Relaxed structures: I41md NbAs(101) on C2/m CuNbO3(110)

4 cells of NbAs(101) on 2 of CuNbO3(110), with [010] along [001]; the film is strained by +4.0% and −3.5% in the plane and +0.5% along its normal. The learned potential PET-MAD placed the film on the substrate, for up to three pairs of terminations. DFT then relaxed up to 6 Å on each side of the interface, with the rest of the substrate held and the rest of the film rigid, and the same atoms of each slab alone.

The interface (32 As, 32 Cu, 64 Nb and 96 O atoms), relaxed in r2SCAN+rVV10:
224
Lattice="0.1782 6.6822 0 -12.6799 0 0 0 0 51.2" pbc="T T F"
O -7.651 2.11 6.584
O -1.311 2.11 6.584
O -10.812 6.198 7.654
O -4.472 6.198 7.654
O -8.337 4.659 7.841
O -1.997 4.659 7.841
O -11.861 3.576 7.952
O -5.521 3.576 7.952
Nb -7.353 2.837 8.098
Nb -1.013 2.837 8.098
Cu -10.175 1.007 8.257
Cu -3.836 1.007 8.257
Nb -10.282 4.598 8.299
Nb -3.942 4.598 8.299
Cu -7.576 6.234 8.563
Cu -1.236 6.234 8.563
O -9.384 2.572 8.811
O -3.044 2.572 8.811
O -6.926 1.14 9.147
O -0.586 1.14 9.147
O -10.162 4.735 10.174
O -3.822 4.735 10.174
O -7.517 3.301 10.418
O -1.177 3.301 10.418
Cu -9.244 6.253 10.725
Cu -2.904 6.253 10.725
O -11.213 2.174 10.858
O -4.873 2.174 10.858
Nb -9.433 2.834 10.902
Nb -3.093 2.834 10.902
Cu -6.805 4.878 10.977
Cu -0.465 4.878 10.977
Nb -6.584 1.383 11.136
Nb -0.244 1.383 11.136
O -8.671 1.133 11.361
O -2.33 1.133 11.361
O -12.33 6.369 11.56
O -5.99 6.369 11.56
O -9.365 3.71 12.534
O -3.026 3.71 12.534
O -6.713 2.222 12.929
O -0.373 2.222 12.929
O -9.914 6.279 13.809
O -3.574 6.279 13.809
O -7.408 4.775 14.202
O -1.068 4.775 14.202
Nb -9.44 4.61 14.272
Nb -3.1 4.61 14.272
Cu -9.303 1.073 14.478
Cu -2.963 1.073 14.478
Nb -6.545 3.011 14.607
Nb -0.205 3.011 14.607
O -11.18 3.758 14.565
O -4.84 3.758 14.565
Cu -6.713 6.359 14.896
Cu -0.373 6.359 14.896
O -8.595 2.654 15.073
O -2.255 2.654 15.073
O -12.427 1.257 15.466
O -6.087 1.257 15.466
O -9.276 4.825 16.294
O -2.936 4.825 16.294
O -6.768 3.428 16.687
O -0.428 3.428 16.687
Cu -8.472 6.406 16.864
Cu -2.132 6.406 16.864
O -10.523 2.324 17.195
O -4.183 2.324 17.195
Nb -8.818 3.071 17.153
Nb -2.478 3.071 17.153
Cu -12.399 5.009 17.282
Cu -6.059 5.009 17.282
Nb -12.262 1.472 17.488
Nb -5.922 1.472 17.488
O -7.955 1.307 17.558
O -1.615 1.307 17.558
O -11.611 6.485 17.951
O -5.271 6.485 17.951
O -8.65 3.86 18.832
O -2.31 3.86 18.832
O -12.337 2.372 19.226
O -5.997 2.372 19.226
O -9.198 6.429 20.107
O -2.859 6.429 20.107
O -6.693 4.925 20.5
O -0.353 4.925 20.5
Nb -8.725 4.76 20.569
Nb -2.385 4.76 20.569
Cu -8.588 1.224 20.776
Cu -2.248 1.224 20.776
Nb -12.169 3.161 20.905
Nb -5.829 3.161 20.905
O -10.464 3.908 20.863
O -4.124 3.908 20.863
Cu -12.338 6.509 21.193
Cu -5.998 6.509 21.193
O -7.88 2.804 21.371
O -1.54 2.804 21.371
O -11.711 1.407 21.764
O -5.371 1.407 21.764
O -8.561 4.975 22.592
O -2.221 4.975 22.592
O -12.392 3.578 22.985
O -6.052 3.578 22.985
Cu -7.756 6.556 23.162
Cu -1.416 6.556 23.162
O -9.808 2.474 23.493
O -3.468 2.474 23.493
Nb -8.103 3.221 23.451
Nb -1.763 3.221 23.451
Cu -11.684 5.159 23.579
Cu -5.344 5.159 23.579
Nb -11.547 1.622 23.786
Nb -5.207 1.622 23.786
O -7.24 1.457 23.856
O -0.9 1.457 23.856
O -10.896 6.635 24.249
O -4.556 6.635 24.249
O -7.935 4.01 25.129
O -1.595 4.01 25.129
O -11.622 2.522 25.524
O -5.282 2.522 25.524
O -8.444 6.485 26.465
O -5.948 4.954 26.713
O -2.074 6.341 26.672
Nb -7.96 4.819 26.913
O -12.268 4.932 26.855
Cu -7.854 1.314 27.016
Nb -1.601 4.662 27.032
Cu -1.406 1.163 27.088
Cu -11.476 6.562 27.102
Nb -11.355 3.233 27.206
Nb -5.073 3.267 27.217
Cu -5.383 6.576 27.24
O -3.29 3.8 27.271
O -9.653 4.002 27.273
O -10.719 1.35 27.7
O -0.655 2.684 27.709
O -7.144 2.871 27.658
O -4.838 1.404 27.877
O -7.574 5.013 29.036
O -1.264 4.642 29.128
O -11.467 3.238 29.237
O -5.24 3.523 29.239
O -3.395 6.327 29.325
Nb -10.546 1.152 29.63
O -9.972 6.095 29.632
Nb -4.164 1.287 29.735
O -8.776 2.168 29.666
O -2.53 2.188 29.697
Nb -7.236 3.222 29.707
Nb -0.749 2.923 29.852
Cu -6.812 6.49 29.966
O -12.415 1.016 30.233
Cu -4.528 5.091 30.272
O -6.212 1.516 30.431
Cu -11.018 4.653 30.42
Cu -1.221 5.452 30.949
O -7.279 3.769 31.689
O -1.081 2.355 31.832
As -10.358 2.159 32.172
As -4.032 3.785 32.191
As -4.174 0.379 32.25
As -10.453 5.499 32.447
Nb -12.566 0.667 32.519
Nb -6.103 2.113 32.591
Nb -12.443 3.84 32.682
Nb -6.047 5.378 32.655
Nb -2.485 2.113 33.44
Nb -8.755 3.788 33.441
Nb -8.95 0.442 33.504
Nb -2.442 5.424 33.478
As -6.54 0.465 34.544
As -0.124 2.161 34.633
As -6.404 3.776 34.62
As -0.06 5.581 34.556
As -3.087 0.448 35.399
As -9.376 2.143 35.408
As -3.005 3.767 35.414
As -9.275 5.449 35.426
Nb -11.371 0.478 35.944
Nb -4.999 2.11 35.948
Nb -11.298 3.833 35.936
Nb -4.917 5.477 35.936
Nb -7.944 0.432 36.775
Nb -1.572 2.089 36.803
Nb -7.853 3.766 36.797
Nb -1.479 5.436 36.772
As -5.53 0.473 37.883
As -11.825 2.143 37.883
As -5.441 3.814 37.883
As -11.736 5.484 37.883
As -2.087 0.435 38.738
As -8.382 2.105 38.738
As -1.997 3.776 38.738
As -8.293 5.446 38.738
Nb -10.383 0.459 39.261
Nb -3.998 2.129 39.261
Nb -10.294 3.8 39.261
Nb -3.909 5.47 39.261
Nb -6.943 0.411 40.124
Nb -0.559 2.081 40.124
Nb -6.854 3.752 40.124
Nb -0.47 5.422 40.124
As -4.51 0.482 41.172
As -10.805 2.152 41.172
As -4.42 3.823 41.172
As -10.716 5.494 41.172
As -1.092 0.408 42.13
As -7.388 2.079 42.13
As -1.003 3.749 42.13
As -7.299 5.42 42.13
Nb -9.438 0.467 42.63
Nb -3.053 2.138 42.63
Nb -9.349 3.808 42.63
Nb -2.964 5.479 42.63
Nb -5.79 0.372 43.315
Nb -12.085 2.043 43.315
Nb -5.701 3.713 43.315
Nb -11.996 5.384 43.315
As -3.666 0.583 44.622
As -9.961 2.254 44.622
As -3.577 3.925 44.622
As -9.872 5.595 44.622

The strained slab of I41md NbAs(101) alone (32 As and 32 Nb atoms), relaxed in r2SCAN+rVV10:
64
Lattice="0.1782 6.6822 0 -12.6799 0 0 0 0 25.6" pbc="T T F"
As -4.036 0.415 6.574
As -10.331 2.085 6.574
As -3.947 3.756 6.574
As -10.242 5.426 6.574
Nb -12.259 0.451 7.167
Nb -5.875 2.121 7.167
Nb -12.17 3.792 7.167
Nb -5.786 5.462 7.167
Nb -8.897 0.39 7.895
Nb -2.513 2.061 7.895
Nb -8.808 3.731 7.895
Nb -2.424 5.402 7.895
As -6.495 0.458 9.007
As -0.11 2.129 9.007
As -6.406 3.799 9.007
As -0.021 5.47 9.007
As -3.043 0.408 9.849
As -9.339 2.079 9.849
As -2.954 3.749 9.849
As -9.249 5.42 9.849
Nb -11.351 0.432 10.37
Nb -4.967 2.103 10.37
Nb -11.262 3.773 10.37
Nb -4.878 5.444 10.37
Nb -7.898 0.389 11.217
Nb -1.514 2.059 11.217
Nb -7.809 3.73 11.217
Nb -1.425 5.4 11.217
As -5.487 0.436 12.319
As -11.782 2.106 12.319
As -5.398 3.777 12.319
As -11.693 5.447 12.319
As -2.043 0.398 13.174
As -8.339 2.068 13.174
As -1.954 3.739 13.174
As -8.25 5.409 13.174
Nb -10.34 0.422 13.697
Nb -3.955 2.092 13.697
Nb -10.251 3.763 13.697
Nb -3.866 5.433 13.697
Nb -6.9 0.374 14.56
Nb -0.515 2.044 14.56
Nb -6.811 3.715 14.56
Nb -0.426 5.385 14.56
As -4.466 0.445 15.608
As -10.762 2.115 15.608
As -4.377 3.786 15.608
As -10.673 5.457 15.608
As -1.049 0.371 16.566
As -7.345 2.042 16.566
As -0.96 3.713 16.566
As -7.256 5.383 16.566
Nb -9.395 0.43 17.066
Nb -3.01 2.101 17.066
Nb -9.306 3.771 17.066
Nb -2.921 5.442 17.066
Nb -5.747 0.335 17.751
Nb -12.042 2.006 17.751
Nb -5.658 3.676 17.751
Nb -11.953 5.347 17.751
As -3.623 0.546 19.058
As -9.918 2.217 19.058
As -3.534 3.888 19.058
As -9.829 5.558 19.058

The interface (32 As, 32 Cu, 64 Nb and 96 O atoms), relaxed in r2SCAN+rVV10:
224
Lattice="0.1782 6.6822 0 -12.6799 0 0 0 0 51.2" pbc="T T F"
O -10.527 4.808 6.548
O -4.187 4.808 6.548
O -8.191 3.447 6.983
O -1.851 3.447 6.983
Cu -9.819 6.419 6.977
Cu -3.479 6.419 6.977
Cu -7.487 5.119 7.086
Cu -1.147 5.119 7.086
O -11.942 2.466 7.201
O -5.602 2.466 7.201
O -6.949 0.064 7.331
O -0.609 0.064 7.331
O -9.322 1.391 7.392
O -2.982 1.391 7.392
Nb -10.204 3.261 7.439
Nb -3.864 3.261 7.439
Nb -7.326 1.785 7.725
Nb -0.986 1.785 7.725
O -10.15 3.653 9.239
O -3.81 3.653 9.239
O -7.334 2.052 9.598
O -0.994 2.052 9.598
O -10.699 6.176 10.556
O -4.359 6.176 10.556
O -8.128 4.629 10.899
O -1.788 4.629 10.899
Nb -10.152 4.519 10.991
Nb -3.812 4.519 10.991
Cu -10.047 0.952 11.203
Cu -3.707 0.952 11.203
Nb -7.246 2.862 11.328
Nb -0.906 2.862 11.328
O -11.9 3.616 11.278
O -5.561 3.616 11.278
Cu -7.437 6.211 11.605
Cu -1.097 6.211 11.605
O -9.297 2.518 11.765
O -2.957 2.518 11.765
O -6.802 1.107 12.172
O -0.462 1.107 12.172
O -9.991 4.675 13
O -3.652 4.675 13
O -7.483 3.278 13.393
O -1.143 3.278 13.393
Cu -9.187 6.256 13.571
Cu -2.847 6.256 13.571
O -11.239 2.174 13.902
O -4.899 2.174 13.902
Nb -9.534 2.921 13.859
Nb -3.193 2.921 13.859
Cu -6.775 4.859 13.988
Cu -0.435 4.859 13.988
Nb -6.638 1.322 14.195
Nb -0.298 1.322 14.195
O -8.67 1.157 14.264
O -2.33 1.157 14.264
O -12.326 6.335 14.657
O -5.986 6.335 14.657
O -9.365 3.71 15.538
O -3.026 3.71 15.538
O -6.713 2.222 15.933
O -0.373 2.222 15.933
O -9.914 6.279 16.813
O -3.574 6.279 16.813
O -7.408 4.775 17.206
O -1.068 4.775 17.206
Nb -9.44 4.61 17.276
Nb -3.1 4.61 17.276
Cu -9.303 1.073 17.482
Cu -2.963 1.073 17.482
Nb -6.545 3.011 17.611
Nb -0.205 3.011 17.611
O -11.18 3.758 17.569
O -4.84 3.758 17.569
Cu -6.713 6.359 17.9
Cu -0.373 6.359 17.9
O -8.595 2.654 18.077
O -2.255 2.654 18.077
O -12.427 1.257 18.47
O -6.087 1.257 18.47
O -9.276 4.825 19.298
O -2.936 4.825 19.298
O -6.768 3.428 19.691
O -0.428 3.428 19.691
Cu -8.472 6.406 19.869
Cu -2.132 6.406 19.869
O -10.523 2.324 20.199
O -4.183 2.324 20.199
Nb -8.818 3.071 20.157
Nb -2.478 3.071 20.157
Cu -12.399 5.009 20.286
Cu -6.059 5.009 20.286
Nb -12.262 1.472 20.492
Nb -5.922 1.472 20.492
O -7.955 1.307 20.562
O -1.615 1.307 20.562
O -11.611 6.485 20.955
O -5.271 6.485 20.955
O -8.65 3.86 21.835
O -2.31 3.86 21.835
O -12.337 2.372 22.23
O -5.997 2.372 22.23
O -9.198 6.429 23.111
O -2.859 6.429 23.111
O -6.693 4.925 23.504
O -0.353 4.925 23.504
Nb -8.725 4.76 23.573
Nb -2.385 4.76 23.573
Cu -8.588 1.224 23.78
Cu -2.248 1.224 23.78
Nb -12.169 3.161 23.909
Nb -5.829 3.161 23.909
O -10.464 3.908 23.867
O -4.124 3.908 23.867
Cu -12.338 6.509 24.197
Cu -5.998 6.509 24.197
O -7.88 2.804 24.375
O -1.54 2.804 24.375
O -11.711 1.407 24.768
O -5.371 1.407 24.768
O -8.561 4.975 25.596
O -2.221 4.975 25.596
O -6.032 3.525 25.994
O -12.404 3.592 25.995
Cu -1.451 6.548 26.169
Cu -7.763 6.556 26.176
Nb -1.837 3.161 26.395
O -3.568 2.522 26.525
Nb -8.072 3.243 26.463
Cu -5.256 5.1 26.459
Cu -11.685 5.179 26.537
O -9.812 2.58 26.703
Nb -5.223 1.52 26.822
O -0.942 1.468 26.766
Nb -11.58 1.727 26.823
O -7.234 1.437 26.893
O -4.374 6.551 26.992
O -11.114 0.028 27.076
O -1.752 3.954 28.109
O -7.627 4.089 28.063
O -11.957 2.489 28.612
O -5.057 1.947 28.775
O -2.254 0.021 28.894
O -8.86 6.375 29.248
Nb -2.324 5.047 29.546
O -11.409 5.362 29.543
O -4.153 4.379 29.62
O -9.594 3.324 29.707
Cu -9.276 1.45 29.758
Nb -8.077 4.868 29.801
Nb -11.474 3.639 30.005
Cu -2.409 1.205 30.37
Nb -5.01 2.723 30.465
O -6.829 3.24 30.606
O -0.853 4.33 30.562
O -6.654 5.915 30.638
Cu -4.814 5.388 31.229
Cu -11.576 6.362 31.194
O -5.702 1.351 31.867
O -11.963 2.888 31.866
As -2.76 2.756 32.121
As -9.177 1.26 32.18
As -2.607 6.224 32.188
As -9.025 4.667 32.278
Nb -6.91 6.354 32.597
Nb -0.644 1.242 32.719
Nb -7.043 2.85 32.707
Nb -0.65 4.461 32.65
Nb -4.355 1.234 33.553
Nb -10.595 2.949 33.553
Nb -4.121 4.526 33.56
Nb -10.457 6.344 33.599
As -6.558 4.587 34.577
As -0.196 6.191 34.617
As -6.717 1.222 34.7
As -0.297 2.873 34.681
As -10.076 1.282 35.516
As -3.712 2.877 35.504
As -10.004 4.601 35.488
As -3.626 6.243 35.472
Nb -1.798 1.194 36.009
Nb -8.085 2.93 36.019
Nb -1.718 4.556 36.005
Nb -8.002 6.231 36.021
Nb -5.151 4.596 36.838
Nb -11.448 6.283 36.847
Nb -5.233 1.249 36.86
Nb -11.527 2.947 36.87
As -7.654 1.216 37.955
As -1.27 2.887 37.955
As -7.565 4.557 37.955
As -1.181 6.228 37.955
As -11.098 1.255 38.81
As -4.714 2.925 38.81
As -11.009 4.596 38.81
As -4.625 6.266 38.81
Nb -2.802 1.23 39.333
Nb -9.097 2.901 39.333
Nb -2.713 4.572 39.333
Nb -9.008 6.242 39.333
Nb -6.242 1.278 40.196
Nb -12.537 2.949 40.196
Nb -6.152 4.62 40.196
Nb -12.448 6.29 40.196
As -8.675 1.207 41.244
As -2.291 2.878 41.244
As -8.586 4.548 41.244
As -2.201 6.219 41.244
As -12.092 1.281 42.202
As -5.708 2.951 42.202
As -12.003 4.622 42.202
As -5.619 6.292 42.202
Nb -3.747 1.222 42.702
Nb -10.042 2.893 42.702
Nb -3.658 4.563 42.702
Nb -9.953 6.234 42.702
Nb -7.395 1.317 43.387
Nb -1.01 2.987 43.387
Nb -7.305 4.658 43.387
Nb -0.921 6.329 43.387
As -9.519 1.106 44.694
As -3.134 2.776 44.694
As -9.43 4.447 44.694
As -3.045 6.117 44.694

The interface (32 As, 32 Cu, 64 Nb and 96 O atoms), relaxed in r2SCAN+rVV10:
224
Lattice="0.1782 6.6822 0 -12.6799 0 0 0 0 51.2" pbc="T T F"
O -7.651 2.11 6.673
O -1.311 2.11 6.673
O -10.812 6.198 7.742
O -4.472 6.198 7.742
O -8.337 4.659 7.929
O -1.997 4.659 7.929
O -11.861 3.576 8.041
O -5.521 3.576 8.041
Nb -7.353 2.837 8.187
Nb -1.013 2.837 8.187
Cu -10.175 1.007 8.346
Cu -3.836 1.007 8.346
Nb -10.282 4.598 8.388
Nb -3.942 4.598 8.388
Cu -7.576 6.234 8.652
Cu -1.236 6.234 8.652
O -9.384 2.572 8.9
O -3.044 2.572 8.9
O -6.926 1.14 9.236
O -0.586 1.14 9.236
O -10.162 4.735 10.263
O -3.822 4.735 10.263
O -7.517 3.301 10.507
O -1.177 3.301 10.507
Cu -9.244 6.253 10.814
Cu -2.904 6.253 10.814
O -11.213 2.174 10.947
O -4.873 2.174 10.947
Nb -9.433 2.834 10.991
Nb -3.093 2.834 10.991
Cu -6.805 4.878 11.066
Cu -0.465 4.878 11.066
Nb -6.584 1.383 11.225
Nb -0.244 1.383 11.225
O -8.671 1.133 11.45
O -2.33 1.133 11.45
O -12.33 6.369 11.649
O -5.99 6.369 11.649
O -9.365 3.71 12.623
O -3.026 3.71 12.623
O -6.713 2.222 13.018
O -0.373 2.222 13.018
O -9.914 6.279 13.898
O -3.574 6.279 13.898
O -7.408 4.775 14.291
O -1.068 4.775 14.291
Nb -9.44 4.61 14.361
Nb -3.1 4.61 14.361
Cu -9.303 1.073 14.567
Cu -2.963 1.073 14.567
Nb -6.545 3.011 14.696
Nb -0.205 3.011 14.696
O -11.18 3.758 14.654
O -4.84 3.758 14.654
Cu -6.713 6.359 14.985
Cu -0.373 6.359 14.985
O -8.595 2.654 15.162
O -2.255 2.654 15.162
O -12.427 1.257 15.555
O -6.087 1.257 15.555
O -9.276 4.825 16.383
O -2.936 4.825 16.383
O -6.768 3.428 16.776
O -0.428 3.428 16.776
Cu -8.472 6.406 16.953
Cu -2.132 6.406 16.953
Nb -8.818 3.071 17.242
Nb -2.478 3.071 17.242
O -10.523 2.324 17.284
O -4.183 2.324 17.284
Cu -12.399 5.009 17.371
Cu -6.059 5.009 17.371
O -7.955 1.307 17.647
O -1.615 1.307 17.647
Nb -12.262 1.472 17.577
Nb -5.922 1.472 17.577
O -11.611 6.485 18.04
O -5.271 6.485 18.04
O -8.65 3.86 18.92
O -2.31 3.86 18.92
O -12.337 2.372 19.315
O -5.997 2.372 19.315
O -9.198 6.429 20.196
O -2.859 6.429 20.196
O -6.693 4.925 20.589
O -0.353 4.925 20.589
Nb -8.725 4.76 20.658
Nb -2.385 4.76 20.658
Cu -8.588 1.224 20.865
Cu -2.248 1.224 20.865
Nb -12.169 3.161 20.994
Nb -5.829 3.161 20.994
O -10.464 3.908 20.952
O -4.124 3.908 20.952
Cu -12.338 6.509 21.282
Cu -5.998 6.509 21.282
O -7.88 2.804 21.46
O -1.54 2.804 21.46
O -11.711 1.407 21.853
O -5.371 1.407 21.853
O -8.561 4.975 22.681
O -2.221 4.975 22.681
O -12.392 3.578 23.073
O -6.052 3.578 23.073
Cu -7.756 6.556 23.251
Cu -1.416 6.556 23.251
Nb -8.103 3.221 23.539
Nb -1.763 3.221 23.539
O -9.808 2.474 23.582
O -3.468 2.474 23.582
Cu -11.684 5.159 23.668
Cu -5.344 5.159 23.668
O -7.24 1.457 23.945
O -0.9 1.457 23.945
Nb -11.547 1.622 23.875
Nb -5.207 1.622 23.875
O -10.896 6.635 24.338
O -4.556 6.635 24.338
O -7.935 4.01 25.218
O -1.595 4.01 25.218
O -11.622 2.522 25.613
O -5.282 2.522 25.613
O -8.451 6.551 26.581
O -2.186 6.446 26.676
O -12.327 5.013 26.887
O -5.978 5.067 26.853
Nb -1.696 4.758 27.044
Nb -8.046 4.85 26.985
Cu -1.519 1.251 27.184
Cu -7.875 1.368 27.213
Nb -11.486 3.284 27.3
Nb -5.19 3.326 27.282
O -3.424 3.968 27.333
O -9.762 4.061 27.319
Cu -11.588 6.616 27.408
Cu -5.313 6.645 27.523
O -0.786 2.821 27.721
O -7.173 2.948 27.79
O -10.869 1.453 27.976
O -4.693 1.528 28.078
O -7.736 5.111 28.999
O -1.387 4.877 29.083
O -11.604 3.547 29.397
O -5.298 3.73 29.414
Cu -0.604 6.461 29.532
Cu -7.186 0.037 29.595
Nb -10.629 1.542 29.929
Nb -0.943 3.114 29.933
O -0.011 1.343 30.011
Nb -4.433 1.659 30.014
O -2.796 2.624 29.96
Nb -7.299 3.462 29.989
Cu -4.471 5.284 30.011
O -9.086 2.661 30.134
O -9.757 6.585 30.131
O -3.586 0.071 30.203
Cu -10.754 5.026 30.197
O -6.469 1.611 30.254
O -7.048 4.203 31.605
O -0.682 3.311 31.696
As -11.216 1.313 32.608
As -4.789 2.705 32.598
As -11.15 4.748 32.56
As -4.845 6.145 32.606
As -2.138 1.26 33.425
As -8.363 6.297 33.412
As -8.466 2.831 33.592
As -2.062 4.713 33.582
Nb -6.443 4.477 33.731
Nb -0.114 3.001 33.781
Nb -6.52 1.15 33.914
Nb -0.012 6.328 33.894
Nb -3.537 2.97 34.785
Nb -9.851 4.635 34.754
Nb -3.533 6.34 34.811
Nb -9.989 1.251 34.857
As -6.007 2.901 35.837
As -12.301 4.592 35.849
As -12.422 1.296 35.857
As -5.959 6.192 35.863
As -3.159 1.295 36.776
As -9.468 2.947 36.774
As -3.082 4.641 36.772
As -9.361 6.271 36.785
Nb -7.534 1.247 37.241
Nb -1.159 2.949 37.245
Nb -7.449 4.577 37.247
Nb -1.058 6.286 37.243
Nb -11.014 1.303 38.106
Nb -4.629 2.973 38.106
Nb -10.925 4.644 38.106
Nb -4.54 6.314 38.106
As -0.749 1.256 39.208
As -7.044 2.926 39.208
As -0.66 4.597 39.208
As -6.955 6.267 39.208
As -4.271 1.298 40.074
As -10.566 2.969 40.074
As -4.181 4.639 40.074
As -10.477 6.31 40.074
Nb -8.634 1.274 40.486
Nb -2.25 2.944 40.486
Nb -8.545 4.615 40.486
Nb -2.161 6.285 40.486
Nb -12.046 1.314 41.498
Nb -5.662 2.984 41.498
Nb -11.957 4.655 41.498
Nb -5.573 6.325 41.498
As -1.832 1.259 42.348
As -8.127 2.929 42.348
As -1.743 4.6 42.348
As -8.038 6.27 42.348
As -5.231 1.31 43.594
As -11.526 2.981 43.594
As -5.142 4.651 43.594
As -11.437 6.322 43.594
Nb -9.434 1.285 43.849
Nb -3.049 2.955 43.849
Nb -9.344 4.626 43.849
Nb -2.96 6.296 43.849
Nb -0.786 1.346 44.56
Nb -7.082 3.017 44.56
Nb -0.697 4.687 44.56
Nb -6.993 6.358 44.56

The strained slab of I41md NbAs(101) alone (32 As and 32 Nb atoms), relaxed in r2SCAN+rVV10:
64
Lattice="0.1782 6.6822 0 -12.6799 0 0 0 0 25.6" pbc="T T F"
As -11.358 1.216 6.816
As -4.974 2.885 6.816
As -11.269 4.557 6.815
As -4.885 6.226 6.816
As -2.152 1.243 7.658
As -8.448 2.914 7.658
As -2.063 4.584 7.657
As -8.359 6.255 7.658
Nb -6.566 1.224 8.2
Nb -0.182 2.894 8.2
Nb -6.477 4.565 8.2
Nb -0.093 6.235 8.2
Nb -10.012 1.265 8.973
Nb -3.627 2.935 8.973
Nb -9.923 4.606 8.973
Nb -3.538 6.276 8.973
As -12.408 1.215 10.141
As -6.024 2.886 10.141
As -12.319 4.556 10.141
As -5.935 6.227 10.141
As -3.177 1.255 10.982
As -9.473 2.926 10.982
As -3.088 4.596 10.982
As -9.383 6.267 10.982
Nb -7.548 1.235 11.512
Nb -1.163 2.905 11.512
Nb -7.458 4.576 11.512
Nb -1.074 6.246 11.512
Nb -10.997 1.277 12.361
Nb -4.612 2.947 12.361
Nb -10.908 4.618 12.361
Nb -4.523 6.288 12.361
As -0.732 1.23 13.464
As -7.027 2.9 13.464
As -0.642 4.571 13.464
As -6.938 6.241 13.464
As -4.253 1.273 14.329
As -10.549 2.943 14.329
As -4.164 4.614 14.329
As -10.46 6.284 14.329
Nb -8.617 1.248 14.742
Nb -2.233 2.919 14.742
Nb -8.528 4.589 14.742
Nb -2.144 6.26 14.742
Nb -12.029 1.288 15.754
Nb -5.645 2.958 15.754
Nb -11.94 4.629 15.754
Nb -5.556 6.3 15.754
As -1.815 1.233 16.603
As -8.11 2.904 16.603
As -1.726 4.574 16.603
As -8.021 6.245 16.603
As -5.213 1.285 17.85
As -11.509 2.955 17.85
As -5.124 4.626 17.85
As -11.42 6.296 17.85
Nb -9.416 1.259 18.104
Nb -3.032 2.929 18.104
Nb -9.327 4.6 18.104
Nb -2.943 6.27 18.104
Nb -0.769 1.321 18.816
Nb -7.064 2.991 18.816
Nb -0.68 4.662 18.816
Nb -6.975 6.332 18.816
